Relaxed point defects in PbO2 (Pnma)

Each is one defect in a periodic cell, named by the atoms that it adds and removes. Nearby atoms may have rearranged, and its site needn't be the most stable one. Unless it was free, the lattice is the bulk crystal's, which may come from another functional.

One interstitial Ne atom (NeO48Pb24), relaxed in r2SCAN with the lattice free:
73
Lattice="-8.1603 0 -5.6813 8.1118 0 -5.6116 0 -10.5758 0" pbc="T T T"
Pb -2.803 -9.693 -9.299
Pb -2.803 -6.17 -9.299
Pb -2.787 -2.644 -9.315
O 1.085 -7.932 -9.134
O 1.05 -4.387 -9.139
O 1.05 -0.901 -9.139
O 3.141 -9.759 -9.027
O 3.141 -6.105 -9.027
O 3.136 -2.644 -9.048
O -3.221 -4.412 -7.886
O -3.221 -0.876 -7.886
O -1.156 -9.696 -7.813
O -3.252 -7.932 -7.842
O -1.156 -6.168 -7.813
O -1.166 -2.644 -7.796
Pb 2.702 -7.932 -7.622
Pb 2.705 -4.395 -7.624
Pb 2.705 -0.893 -7.624
Pb -1.294 -7.932 -6.543
Pb -1.359 -4.395 -6.494
Pb -1.359 -0.893 -6.494
O -5.314 -9.752 -6.407
Pb 6.755 -7.932 -6.44
O -5.314 -6.112 -6.407
Pb 6.747 -4.392 -6.438
Pb 6.747 -0.895 -6.438
O 2.912 -9.687 -6.308
O -7.295 -7.932 -6.257
O 2.912 -6.176 -6.308
O 0.894 -4.36 -6.273
O -5.232 -2.644 -6.346
O 2.982 -2.644 -6.304
O 0.894 -0.928 -6.273
O 0.858 -7.932 -6.245
O -0.857 -9.817 -5.072
O -0.857 -6.047 -5.072
O -0.92 -2.644 -5.059
O 7.194 -9.693 -5.008
Ne -4.847 -7.932 -5.002
O 7.194 -6.171 -5.008
O -2.988 -4.409 -4.976
O 7.173 -2.644 -4.995
O -2.988 -0.879 -4.976
O -2.604 -7.932 -4.857
O 5.148 -7.932 -4.926
O 5.136 -4.42 -4.938
O 5.136 -0.868 -4.938
Pb -6.881 -9.729 -4.827
Pb 1.317 -9.714 -4.813
Pb -6.881 -6.134 -4.827
Pb 1.317 -6.15 -4.813
Pb -6.852 -2.644 -4.835
Pb 1.324 -2.644 -4.834
Pb -2.741 -2.644 -3.673
Pb -2.699 -9.736 -3.636
Pb -2.699 -6.128 -3.636
O 1.058 -7.932 -3.526
O 1.105 -4.384 -3.51
O 1.105 -0.904 -3.51
O 3.137 -9.685 -3.42
O 3.137 -6.178 -3.42
O 3.163 -2.644 -3.406
O -3.203 -7.932 -2.247
O -3.169 -4.395 -2.226
O -3.169 -0.893 -2.226
O -1.117 -9.692 -2.126
O -1.117 -6.172 -2.126
O -1.131 -2.644 -2.147
Pb 2.653 -7.932 -2.023
Pb 2.694 -4.382 -1.989
Pb 2.694 -0.906 -1.989
O 0.834 -4.365 -0.586
O 0.834 -0.923 -0.586
